Relaxed structures from a DFT study of these cases:
- Al vacancy in Al5W (P6322)
- interstitial W in Al5W (P6322)
- W on Al's site in Al5W (P6322)
- interstitial Al in Al5W (P6322)
- W vacancy in Al5W (P6322)
- Al on W's site in Al5W (P6322)

They can include metastable forms and reference structures, such as a clean host or a free molecule. Learned potentials proposed many of the starting structures, and made any amorphous part.

A periodic cell (Al181W35), relaxed in r2SCAN:
216
Lattice="14.607 0 0 -7.3035 12.65 0 0 0 17.6692" pbc="T T T"
Al 8.091 0.002 -0.001
Al 5.68 1.426 0.001
Al 8.115 2.798 0
Al -1.64 8.422 0.001
Al 3.235 8.44 0
Al -4.046 9.846 0
Al 0.825 9.859 -0.001
Al -1.613 11.222 -0.001
Al 3.264 11.235 0.001
Al 2.487 1.375 2.209
Al 7.304 1.41 2.209
Al 12.12 1.375 2.209
Al 0 2.811 2.209
W 4.853 2.815 2.213
W 9.754 2.815 2.204
Al 7.304 4.217 2.209
Al 2.504 4.257 2.209
Al 12.103 4.257 2.209
Al 4.881 5.629 2.209
Al 9.726 5.629 2.209
Al 0 5.683 2.209
W -2.43 7.012 2.213
W 2.43 7.012 2.204
W 7.304 7.028 2.209
Al -4.869 8.433 2.209
Al 0 8.443 2.209
Al 4.869 8.433 2.209
Al -2.439 9.837 2.209
Al 2.439 9.837 2.209
Al 7.304 9.825 2.209
W 0 11.244 2.209
W -4.881 11.256 2.204
W 4.881 11.256 2.213
Al -2.426 12.645 2.209
Al 2.426 12.645 2.209
Al 7.304 12.569 2.209
Al 1.627 0.031 4.421
Al 6.516 0.002 4.418
Al 4.068 1.423 4.441
Al 8.927 1.426 4.416
Al 6.492 2.798 4.417
Al 11.386 2.792 4.421
Al 4.104 4.214 4.438
Al 8.957 4.216 4.42
Al 1.594 5.61 4.421
Al 6.492 5.639 4.425
Al -3.267 5.664 4.438
Al -0.832 7.028 4.441
Al 4.042 7.001 4.42
Al 8.912 7.019 4.425
Al -3.235 8.44 4.417
Al 1.64 8.422 4.416
Al 6.507 8.425 4.425
Al 4.046 9.846 4.417
Al -5.696 9.866 4.42
Al -0.825 9.859 4.418
Al -3.264 11.235 4.416
Al 1.613 11.222 4.418
Al 6.467 11.206 4.438
Al 4.067 12.632 4.441
Al 13.768 1.424 4.458
Al 1.621 2.778 4.458
Al -0.782 4.231 4.458
Al 9.732 -0.001 6.639
W 2.448 1.403 6.648
W 7.306 1.406 6.623
W 12.164 1.395 6.648
Al 0 2.811 6.619
Al 4.879 2.813 6.638
Al 9.743 2.81 6.629
Al 7.309 4.217 6.63
W -0.005 5.635 6.648
W 4.868 5.622 6.63
W 9.739 5.621 6.63
Al -2.441 7.035 6.638
Al 2.431 7.024 6.629
Al 7.304 7.028 6.629
Al -4.872 8.438 6.63
Al 0.003 8.439 6.639
Al 4.867 8.429 6.63
W -2.436 9.841 6.623
W 2.434 9.836 6.623
W 7.304 9.84 6.63
Al -4.871 11.249 6.629
Al 0 11.244 6.629
Al 4.866 11.235 6.638
Al -2.431 12.645 6.639
Al -2.435 4.219 6.655
Al 2.437 4.216 6.655
Al 7.302 12.648 6.655
Al 8.092 0.002 8.839
Al 0.823 1.425 8.843
Al 5.692 1.421 8.838
Al 10.557 1.421 8.841
Al -1.612 2.792 8.843
Al 3.26 2.794 8.844
Al 8.125 2.794 8.835
Al 0.789 4.217 8.843
Al 5.663 4.219 8.839
Al 10.528 4.215 8.839
Al -1.615 5.643 8.844
Al 3.255 5.642 8.839
Al 8.124 5.639 8.836
Al 0.821 7.014 8.841
Al 5.691 7.011 8.836
Al 10.556 7.012 8.839
Al -1.643 8.436 8.838
Al 3.226 8.433 8.835
Al 8.095 8.433 8.836
Al -4.047 9.857 8.835
Al 0.824 9.858 8.839
Al 5.691 9.853 8.839
Al -6.48 11.227 8.839
Al -1.613 11.224 8.839
Al 3.254 11.226 8.838
Al -4.075 12.649 8.841
Al 5.659 12.647 8.844
Al 0 -0.001 11.043
Al 4.871 -0.001 11.043
Al 9.736 -0.001 11.043
Al 2.435 1.405 11.043
Al 7.304 1.407 11.043
Al 12.172 1.405 11.043
W 0 2.811 11.043
W 4.871 2.813 11.044
W 9.736 2.813 11.043
Al -2.436 4.217 11.043
Al 2.436 4.217 11.043
Al 7.304 4.216 11.043
Al 0 5.623 11.043
Al 4.87 5.623 11.043
Al 9.737 5.623 11.043
W -2.437 7.029 11.044
W 2.437 7.029 11.043
W 7.304 7.028 11.043
Al -4.869 8.434 11.043
Al 0 8.436 11.043
Al 4.869 8.434 11.043
Al -2.435 9.838 11.043
Al 2.435 9.838 11.043
Al 7.304 9.837 11.043
W -4.869 11.242 11.043
W 0 11.244 11.043
W 4.869 11.242 11.044
Al 6.515 0.002 13.247
Al -0.823 1.425 13.243
Al 4.05 1.421 13.245
Al 8.915 1.421 13.248
Al 1.612 2.792 13.243
Al 11.347 2.794 13.242
Al -0.789 4.217 13.243
Al 4.079 4.215 13.247
Al 8.944 4.219 13.248
Al -3.255 5.642 13.247
Al 1.615 5.643 13.242
Al -0.821 7.014 13.245
Al 4.051 7.012 13.248
Al 1.643 8.436 13.248
Al -0.824 9.858 13.247
Al 8.916 9.853 13.248
Al -3.254 11.226 13.248
Al 1.613 11.224 13.247
Al 6.48 11.227 13.247
Al -5.659 12.647 13.242
Al 4.075 12.649 13.245
Al 6.482 2.794 13.251
Al 6.483 5.639 13.251
Al 8.916 7.011 13.251
Al -3.226 8.433 13.251
Al 6.512 8.433 13.251
Al 4.047 9.857 13.251
Al 4.875 -0.001 15.447
W 2.443 1.395 15.438
W 12.159 1.403 15.438
Al 9.728 2.813 15.448
Al 2.435 4.219 15.432
Al 12.17 4.216 15.432
W 0.005 5.635 15.438
Al 2.441 7.035 15.448
Al -0.003 8.439 15.447
Al -4.866 11.235 15.448
Al -7.302 12.648 15.432
Al 2.431 12.645 15.447
W 7.301 1.406 15.463
Al 0 2.811 15.468
Al 4.864 2.81 15.458
Al 7.298 4.217 15.456
W 4.868 5.621 15.456
W 9.739 5.622 15.456
Al -2.431 7.024 15.458
Al 7.304 7.028 15.457
Al -4.867 8.429 15.456
Al 4.872 8.438 15.456
W -2.434 9.836 15.463
W 2.436 9.841 15.463
W 7.303 9.84 15.456
Al 0 11.244 15.458
Al 4.871 11.249 15.458
Al 0.839 1.424 17.628
Al 10.539 1.423 17.646
Al 12.986 2.778 17.628
Al 0.782 4.231 17.628
Al 10.503 4.214 17.649
Al 3.267 5.664 17.649
Al 0.832 7.028 17.646
Al -6.467 11.206 17.649
Al -4.067 12.632 17.646
Al 12.98 0.031 17.666
Al 3.221 2.792 17.666
Al 5.65 4.216 17.667
Al -1.594 5.61 17.666
Al 8.115 5.639 17.662
Al -4.042 7.001 17.667
Al 5.695 7.019 17.662
Al 8.1 8.425 17.662
Al 5.696 9.866 17.667

A periodic cell (Al179W37), relaxed in r2SCAN:
216
Lattice="14.607 0 0 -7.3035 12.65 0 0 0 17.6692" pbc="T T T"
Al 3.226 0 0
Al 5.691 1.423 0.002
Al 10.559 1.424 -0.001
Al -1.613 2.794 0
Al 3.257 2.794 -0.001
Al 8.127 2.794 0.002
Al 0.793 4.218 0.001
Al 5.66 4.215 0.002
Al 10.529 4.217 0.002
Al -1.612 5.64 0
Al 8.124 5.641 0.002
Al 0.819 7.012 -0.001
Al 5.69 7.01 0.002
Al -1.641 8.434 -0.001
Al 3.226 8.434 0
Al 8.094 8.432 -0.001
Al -4.047 9.854 0.001
Al 0.821 9.854 -0.001
Al 5.69 9.856 0
Al -1.613 11.227 0
Al 3.254 11.227 0.001
Al 0 0 2.161
Al 2.431 1.4 2.21
Al 7.303 1.404 2.208
Al 12.179 1.405 2.21
W 0.004 2.806 2.214
W 4.861 2.806 2.215
W 9.747 2.807 2.215
Al -2.432 4.219 2.208
Al 2.437 4.223 2.202
Al 7.304 4.217 2.209
Al 0 5.623 2.21
Al 4.868 5.624 2.208
Al 9.74 5.623 2.208
W -2.432 7.03 2.205
W 2.431 7.029 2.205
W 7.302 7.037 2.215
Al -4.864 8.428 2.202
Al 0 8.433 2.207
Al 4.865 8.435 2.208
Al -2.434 9.838 2.21
Al 2.434 9.839 2.21
Al 7.301 9.845 2.21
W -4.875 11.244 2.214
W 0.001 11.241 2.205
W 4.871 11.25 2.214
Al -2.434 12.646 2.208
Al 2.428 12.649 2.202
Al 11.357 0.006 4.401
Al -0.818 1.429 4.421
Al 4.047 1.416 4.422
Al 8.916 1.423 4.417
Al 1.631 2.812 4.401
Al 6.485 2.795 4.416
Al 11.357 2.797 4.422
Al -0.791 4.218 4.413
Al 4.078 4.217 4.417
Al 8.944 4.218 4.416
Al -3.254 5.64 4.415
Al 1.616 5.645 4.415
Al 6.482 5.636 4.416
Al -0.82 7.009 4.417
Al 4.046 7.012 4.415
Al 8.917 7.01 4.417
Al -3.222 8.428 4.415
Al 1.644 8.436 4.417
Al 6.506 8.437 4.422
Al 8.923 9.832 4.401
Al -0.824 9.856 4.417
Al 4.047 9.856 4.413
Al -3.255 11.227 4.413
Al 1.607 11.227 4.415
Al 6.475 11.227 4.421
Al -5.657 12.644 4.421
Al -0.792 12.649 4.415
W 0 0 6.626
Al 4.88 -0.001 6.625
Al 9.727 -0.001 6.627
W 2.441 1.409 6.626
W 7.304 1.41 6.626
W 12.166 1.409 6.626
Al 0 2.827 6.626
Al 4.872 2.813 6.626
Al 9.735 2.813 6.626
Al -2.439 4.226 6.625
Al 2.439 4.226 6.627
Al 7.304 4.217 6.626
W 0 5.613 6.626
W 4.873 5.62 6.626
W 9.734 5.62 6.626
Al -2.433 7.029 6.626
Al 2.433 7.029 6.626
Al 7.304 7.025 6.626
Al -4.863 8.425 6.627
Al 0 8.433 6.626
Al 4.863 8.425 6.625
W -2.442 9.843 6.626
W 2.442 9.843 6.626
W 7.304 9.831 6.626
Al -4.855 11.237 6.626
Al 0 11.243 6.626
Al 4.855 11.237 6.626
Al 0.818 1.429 8.831
Al 5.691 1.423 8.834
Al 10.56 1.416 8.83
Al 3.25 2.797 8.83
Al 8.122 2.795 8.836
Al 0.791 4.218 8.839
Al 5.663 4.218 8.836
Al 10.529 4.217 8.834
Al -1.616 5.645 8.837
Al 3.254 5.64 8.837
Al 8.125 5.636 8.836
Al -4.046 7.012 8.837
Al 0.82 7.009 8.835
Al 5.69 7.01 8.834
Al -1.644 8.436 8.835
Al 3.222 8.428 8.837
Al 8.101 8.437 8.83
Al -4.047 9.856 8.839
Al 0.824 9.856 8.835
Al -6.475 11.227 8.831
Al -1.607 11.227 8.837
Al 3.255 11.227 8.839
Al 0.792 12.649 8.837
Al 5.657 12.644 8.831
Al 3.25 0.006 8.851
Al 12.976 2.812 8.851
Al 5.684 9.832 8.851
Al 2.428 1.405 11.042
Al 7.304 1.404 11.044
Al 12.176 1.4 11.042
W -0.004 2.806 11.038
W 4.86 2.807 11.037
W 9.746 2.806 11.037
Al -2.437 4.223 11.05
Al 2.432 4.219 11.044
Al 7.304 4.217 11.043
Al 0 5.623 11.042
Al 4.867 5.623 11.044
Al 9.739 5.624 11.044
W -2.431 7.029 11.047
W 2.432 7.03 11.047
W 7.305 7.037 11.037
Al -4.865 8.435 11.044
Al 0 8.433 11.045
Al 4.864 8.428 11.05
Al -2.434 9.839 11.042
Al 2.434 9.838 11.042
Al 7.306 9.845 11.042
W -0.001 11.241 11.047
W 4.875 11.244 11.038
W -4.871 11.25 11.038
Al -2.428 12.649 11.05
Al 2.434 12.646 11.044
Al 0 0 11.091
Al 6.48 2.794 13.25
Al 8.948 4.215 13.25
Al 6.483 5.641 13.25
Al 11.381 0 13.251
Al -0.824 1.431 13.259
Al 4.048 1.424 13.253
Al 8.916 1.423 13.25
Al 1.613 2.794 13.251
Al 11.35 2.794 13.253
Al -0.793 4.218 13.251
Al 4.078 4.217 13.25
Al -3.255 5.643 13.255
Al 1.612 5.64 13.252
Al -0.819 7.012 13.253
Al 4.044 7.01 13.255
Al 8.917 7.01 13.25
Al -3.226 8.434 13.252
Al 1.641 8.434 13.253
Al 6.513 8.432 13.253
Al -5.69 9.856 13.251
Al -0.821 9.854 13.253
Al 4.047 9.854 13.251
Al -3.254 11.227 13.251
Al 1.613 11.227 13.252
Al 6.476 11.221 13.259
Al -5.652 12.648 13.259
Al -0.789 12.648 13.255
Al 0 0 15.461
Al 4.869 0 15.462
Al 9.738 0 15.459
W 2.432 1.404 15.461
W 7.304 1.406 15.461
W 12.175 1.404 15.461
Al 0 2.814 15.461
Al 4.869 2.811 15.461
Al 9.738 2.811 15.461
Al -2.434 4.217 15.462
Al 2.434 4.217 15.459
Al 7.304 4.217 15.461
W 0 5.621 15.461
W 4.869 5.622 15.461
W 9.738 5.622 15.461
Al -2.434 7.028 15.461
Al 2.434 7.028 15.461
Al 7.304 7.028 15.461
Al -4.868 8.433 15.459
Al 0 8.433 15.461
Al 4.868 8.433 15.462
W -2.435 9.839 15.461
W 2.435 9.839 15.461
W 7.304 9.842 15.461
Al -4.867 11.243 15.461
Al 0 11.244 15.461
Al 4.867 11.243 15.461
Al 0.824 1.431 17.662
Al 3.255 5.643 17.666
Al -4.044 7.01 17.666
Al -6.476 11.221 17.662
Al 0.789 12.648 17.666
Al 5.652 12.648 17.662

A periodic cell (Al179W37), relaxed in r2SCAN:
216
Lattice="14.607 0 0 -7.3035 12.65 0 0 0 17.6692" pbc="T T T"
Al 8.097 0 0
Al 5.691 1.419 -0.002
Al 8.123 2.794 -0.001
Al 8.124 5.639 0.001
Al 5.691 7.011 0.001
Al -1.64 8.436 -0.002
Al 3.228 8.435 -0.001
Al 8.096 8.433 0.001
Al -4.047 9.854 -0.001
Al 0.821 9.855 0
Al -1.614 11.229 0
Al 3.252 11.229 -0.002
Al 0.001 0.005 2.202
Al 4.868 0.003 2.206
Al 9.741 -0.001 2.206
Al 2.43 1.412 2.205
Al 7.304 1.402 2.21
Al 12.18 1.406 2.205
W 0 2.811 2.163
W 4.873 2.807 2.202
W 9.737 2.808 2.204
Al -2.43 4.214 2.202
Al 2.43 4.215 2.202
Al 7.302 4.215 2.207
Al -0.004 5.615 2.205
Al 4.865 5.619 2.207
Al 9.742 5.621 2.207
W -2.433 7.033 2.202
W 2.432 7.03 2.204
W 7.304 7.028 2.216
Al -4.867 8.433 2.207
Al -0.002 8.431 2.206
Al 4.869 8.436 2.207
Al -2.432 9.841 2.21
Al 2.431 9.84 2.21
Al 7.303 9.844 2.207
W -4.866 11.245 2.204
W 0 11.244 2.205
W 4.863 11.243 2.202
Al 6.513 0 4.415
Al 11.398 0.007 4.414
Al -0.785 1.44 4.406
Al 4.033 1.434 4.414
Al 8.916 1.417 4.414
Al 1.58 2.817 4.406
Al 6.478 2.792 4.415
Al 11.337 2.792 4.399
Al -0.795 4.176 4.406
Al 4.064 4.211 4.409
Al 8.939 4.215 4.415
Al -3.245 5.631 4.409
Al 6.477 5.637 4.421
Al 1.619 5.653 4.399
Al -0.824 6.993 4.414
Al 4.05 7.018 4.415
Al 8.921 7.007 4.421
Al -3.222 8.431 4.415
Al 1.638 8.436 4.414
Al 6.512 8.439 4.421
Al -5.685 9.851 4.415
Al -0.822 9.857 4.415
Al 4.048 9.861 4.415
Al -3.251 11.23 4.414
Al 1.613 11.226 4.415
Al 6.484 11.241 4.409
Al -5.652 12.639 4.399
Al 4.87 0 6.626
Al 9.737 0 6.626
W 2.394 1.429 6.626
W 7.304 1.405 6.626
W 12.213 1.429 6.626
W 0 2.811 6.626
Al 4.872 2.813 6.626
Al 9.735 2.813 6.626
Al 2.438 4.219 6.626
Al 7.304 4.216 6.626
Al 12.169 4.219 6.626
W 0 5.576 6.626
W 4.862 5.618 6.626
W 9.745 5.618 6.626
Al -2.437 7.029 6.626
Al 2.437 7.029 6.626
Al 7.304 7.028 6.626
Al -4.868 8.434 6.626
Al 0 8.434 6.626
Al 4.868 8.434 6.626
W -2.434 9.839 6.626
W 2.434 9.839 6.626
W 7.304 9.847 6.626
Al -4.869 11.241 6.626
Al 0 11.244 6.626
Al 4.869 11.241 6.626
Al 7.304 12.646 6.626
Al 3.209 0.007 8.837
Al 8.094 0 8.837
Al 0.785 1.44 8.845
Al 5.691 1.417 8.838
Al 10.574 1.434 8.837
Al -1.58 2.817 8.845
Al 8.129 2.792 8.837
Al 0.795 4.176 8.845
Al 5.668 4.215 8.837
Al 10.543 4.211 8.843
Al 3.245 5.631 8.843
Al 8.13 5.637 8.831
Al -4.05 7.018 8.837
Al 0.824 6.993 8.837
Al 5.686 7.007 8.831
Al -1.638 8.436 8.838
Al 3.222 8.431 8.837
Al 8.095 8.439 8.831
Al -4.048 9.861 8.837
Al 0.822 9.857 8.837
Al 5.685 9.851 8.837
Al -6.484 11.241 8.843
Al -1.613 11.226 8.837
Al 3.251 11.23 8.838
Al 3.27 2.792 8.853
Al -1.619 5.653 8.853
Al 5.652 12.639 8.853
Al -0.001 0.005 11.05
Al 4.866 -0.001 11.046
Al 9.739 0.003 11.046
Al 2.427 1.406 11.046
Al 7.303 1.402 11.042
Al 12.177 1.412 11.046
W 4.87 2.808 11.048
Al -2.43 4.215 11.05
Al 2.43 4.214 11.05
Al 7.305 4.215 11.045
Al 0.004 5.615 11.046
Al 4.865 5.621 11.045
Al 9.742 5.619 11.045
W -2.432 7.03 11.048
W 7.304 7.028 11.036
Al -4.869 8.436 11.045
Al 0.002 8.431 11.046
Al 4.867 8.433 11.045
Al -2.431 9.84 11.042
Al 2.432 9.841 11.042
Al 7.304 9.844 11.045
W 0 11.244 11.046
W 4.866 11.245 11.048
W 0 2.811 11.089
W 9.734 2.807 11.05
W 2.433 7.033 11.05
W -4.863 11.243 11.05
Al 1.64 0 13.255
Al 6.51 0 13.252
Al 11.377 0 13.254
Al 4.049 1.419 13.254
Al 8.916 1.419 13.254
Al 13.786 1.417 13.263
Al 1.618 2.797 13.263
Al 6.484 2.794 13.253
Al 11.353 2.796 13.255
Al -0.797 4.22 13.263
Al 4.078 4.216 13.255
Al 8.947 4.216 13.254
Al -3.256 5.64 13.255
Al 1.614 5.637 13.255
Al 6.483 5.639 13.251
Al -0.819 7.014 13.254
Al 4.046 7.01 13.254
Al 8.916 7.011 13.251
Al -3.228 8.435 13.253
Al 1.64 8.436 13.254
Al 6.511 8.433 13.251
Al -5.69 9.857 13.254
Al -0.821 9.855 13.252
Al 4.047 9.854 13.253
Al -3.252 11.229 13.254
Al 1.614 11.229 13.252
Al 6.482 11.227 13.255
Al 4.87 -0.001 15.461
Al 9.737 -0.001 15.461
W 2.438 1.404 15.461
W 7.304 1.406 15.461
W 12.169 1.404 15.461
Al 0 2.811 15.461
Al 4.87 2.81 15.46
Al 9.737 2.81 15.461
Al 2.439 4.219 15.461
Al 7.304 4.217 15.461
Al 12.168 4.219 15.461
W 0 5.626 15.461
W 4.872 5.624 15.461
W 9.735 5.624 15.461
Al -2.434 7.03 15.46
Al 2.434 7.03 15.461
Al 7.304 7.028 15.461
Al -4.869 8.433 15.461
Al 0 8.435 15.461
Al 4.869 8.433 15.461
W -2.435 9.839 15.461
W 2.435 9.839 15.461
W 7.304 9.836 15.461
Al -4.867 11.244 15.461
Al 0 11.244 15.461
Al 4.867 11.244 15.46
Al 7.304 12.645 15.461
Al 3.23 0 17.667
Al 12.967 0 17.666
Al 0.821 1.417 17.658
Al 10.558 1.419 17.667
Al 3.254 2.796 17.666
Al 12.989 2.797 17.658
Al 0.797 4.22 17.658
Al 5.66 4.216 17.667
Al 10.529 4.216 17.666
Al -1.614 5.637 17.666
Al 3.256 5.64 17.666
Al -4.046 7.01 17.667
Al 0.819 7.014 17.667
Al 5.69 9.857 17.667
Al -6.482 11.227 17.666

A periodic cell (Al179W37), relaxed in r2SCAN:
216
Lattice="14.607 0 0 -7.3035 12.65 0 0 0 17.6692" pbc="T T T"
Al 8.08 0.007 0
Al 10.556 1.417 0.013
Al 8.118 2.794 -0.001
Al 12.964 2.813 0.029
Al 10.517 4.221 0.008
Al -1.606 5.638 0.008
Al 3.226 8.43 0.001
Al 5.684 9.852 0.001
Al 3.247 11.227 0.012
Al 12.955 0 0.059
W 0.651 1.394 0.141
Al 4.84 0.012 2.18
Al 2.427 1.418 2.197
Al 7.279 1.409 2.202
Al 12.127 1.399 2.245
W 4.847 2.819 2.201
W 9.727 2.815 2.215
Al 2.435 4.241 2.228
Al 7.292 4.221 2.201
Al 12.159 4.233 2.228
Al -0.003 5.625 2.207
Al 4.864 5.628 2.205
Al 9.73 5.63 2.209
W -2.442 7.035 2.208
W 2.429 7.034 2.212
W 7.299 7.038 2.203
Al -4.872 8.443 2.196
Al -0.011 8.434 2.204
Al 4.857 8.43 2.208
Al -2.452 9.846 2.196
Al 2.415 9.833 2.21
Al 7.287 9.841 2.202
W -0.022 11.249 2.204
W 4.829 11.23 2.233
W -4.892 11.264 2.183
Al 2.405 12.645 2.214
W -0.01 2.813 2.255
Al 7.237 12.605 2.255
Al 1.633 0.013 4.415
Al 6.496 0.003 4.41
Al 4.045 1.426 4.416
Al 8.899 1.425 4.419
Al 13.768 1.432 4.442
Al 1.617 2.795 4.434
Al 6.474 2.799 4.412
Al 11.34 2.803 4.431
Al -0.801 4.232 4.436
Al 4.076 4.223 4.424
Al 8.938 4.221 4.417
Al 1.602 5.641 4.422
Al 6.478 5.644 4.415
Al 11.339 5.652 4.423
Al -0.831 7.023 4.42
Al 4.041 7.012 4.421
Al 8.909 7.019 4.413
Al -3.237 8.439 4.413
Al 1.629 8.433 4.419
Al 6.501 8.435 4.416
Al 4.028 9.843 4.423
Al -0.836 9.859 4.41
Al 8.908 9.86 4.408
Al -3.269 11.237 4.404
Al 1.6 11.227 4.417
Al 6.454 11.214 4.434
Al 4.047 12.644 4.436
Al 4.863 0.001 6.625
Al 9.726 0.002 6.632
Al 14.603 0.001 6.637
W 2.429 1.408 6.625
W 7.296 1.407 6.623
W 12.168 1.403 6.632
Al -0.002 2.815 6.638
Al 4.866 2.813 6.627
Al 9.73 2.81 6.631
Al 2.431 4.222 6.633
Al 7.299 4.218 6.626
Al 12.166 4.22 6.639
W -0.006 5.628 6.631
W 4.868 5.625 6.627
W 9.732 5.624 6.626
Al -2.441 7.032 6.629
Al 2.43 7.031 6.63
Al 7.301 7.03 6.624
Al -0.005 8.439 6.627
Al 4.866 8.433 6.628
Al 9.732 8.437 6.623
W -2.442 9.844 6.618
W 2.429 9.839 6.628
W 7.298 9.841 6.623
Al -4.876 11.248 6.621
Al -0.007 11.246 6.622
Al 4.86 11.242 6.638
Al 8.096 0.001 8.835
Al 0.823 1.421 8.839
Al 5.692 1.422 8.832
Al 10.563 1.42 8.842
Al -1.612 2.791 8.844
Al 3.258 2.795 8.832
Al 8.125 2.794 8.837
Al 0.793 4.219 8.842
Al 5.665 4.217 8.834
Al 10.53 4.215 8.839
Al -1.612 5.64 8.839
Al 3.258 5.641 8.835
Al 8.125 5.639 8.833
Al 0.821 7.013 8.836
Al 5.691 7.013 8.835
Al 10.558 7.01 8.835
Al -1.642 8.433 8.833
Al 3.229 8.434 8.835
Al 8.097 8.434 8.833
Al -4.048 9.855 8.83
Al 0.824 9.855 8.834
Al 5.692 9.855 8.837
Al -1.612 11.226 8.83
Al 3.254 11.228 8.839
Al 8.123 11.228 8.835
Al -4.076 12.649 8.83
Al 5.663 12.649 8.842
Al 9.748 -0.001 11.048
Al 2.443 1.402 11.03
Al 7.313 1.404 11.041
W 4.879 2.812 11.038
W 9.749 2.809 11.049
Al -2.427 4.213 11.049
Al 2.443 4.217 11.043
Al 7.313 4.216 11.045
Al 0.004 5.619 11.045
Al 4.877 5.622 11.04
Al 9.744 5.618 11.045
W -2.429 7.023 11.045
W 2.44 7.029 11.041
W 7.31 7.026 11.039
Al -4.862 8.429 11.04
Al 0.008 8.431 11.043
Al 4.873 8.433 11.045
Al -2.427 9.834 11.037
Al 2.442 9.838 11.046
Al 7.307 9.837 11.04
W -4.863 11.241 11.037
W 0.013 11.24 11.038
W 4.874 11.241 11.047
Al -2.423 12.643 11.039
Al 0.005 -0.001 11.054
Al 12.185 1.401 11.057
W 0.009 2.808 11.05
Al 4.08 1.417 13.226
Al 1.628 2.797 13.242
Al 6.498 2.798 13.249
Al 4.087 4.209 13.247
Al 1.623 5.641 13.248
Al 6.493 5.636 13.248
Al 4.056 7.01 13.247
Al -3.216 8.428 13.246
Al 6.517 8.426 13.248
Al -5.681 9.841 13.24
Al -0.81 9.853 13.246
Al -3.242 11.231 13.243
Al -5.644 12.639 13.237
Al -0.779 12.644 13.245
Al 11.396 0.001 13.266
Al -0.787 1.419 13.274
Al 8.924 1.421 13.254
Al 11.371 2.783 13.266
Al -0.773 4.204 13.266
Al 8.957 4.209 13.257
Al -3.246 5.632 13.255
Al -0.813 7.009 13.253
Al 8.925 7.005 13.25
Al 1.653 8.434 13.253
Al 4.063 9.859 13.259
Al 1.626 11.229 13.255
Al 6.496 11.226 13.257
W 2.504 1.393 15.358
Al 2.461 4.219 15.443
W 4.883 5.626 15.45
W -2.419 9.827 15.449
W 7.313 9.817 15.447
Al -4.846 11.224 15.43
Al -2.427 12.646 15.447
Al 9.748 0.003 15.469
W 7.309 1.409 15.459
W 12.212 1.4 15.497
Al 0.075 2.791 15.521
Al 4.861 2.811 15.457
Al 9.75 2.805 15.47
Al -2.408 4.209 15.463
Al 7.303 4.211 15.462
W 0.01 5.624 15.46
W 9.752 5.612 15.464
Al -2.424 7.02 15.46
Al 2.447 7.027 15.459
Al 7.31 7.019 15.455
Al -4.858 8.421 15.452
Al 0.01 8.432 15.459
Al 4.876 8.432 15.458
W 2.449 9.846 15.466
Al 0.008 11.247 15.457
Al 4.902 11.249 15.476
Al -7.233 12.634 15.478
Al 3.147 0.028 17.615
Al -4.058 9.872 17.647
Al 8.117 11.23 17.638
Al 5.644 1.431 17.651
Al 3.132 2.753 17.654
Al 0.789 4.187 17.662
Al 5.636 4.21 17.662
Al 3.246 5.614 17.664
Al 8.115 5.636 17.664
Al -4.046 7.011 17.667
Al 0.828 7.009 17.665
Al 5.687 7.01 17.664
Al -1.644 8.438 17.667
Al 8.096 8.43 17.657
Al 0.813 9.858 17.667
Al -1.626 11.233 17.654
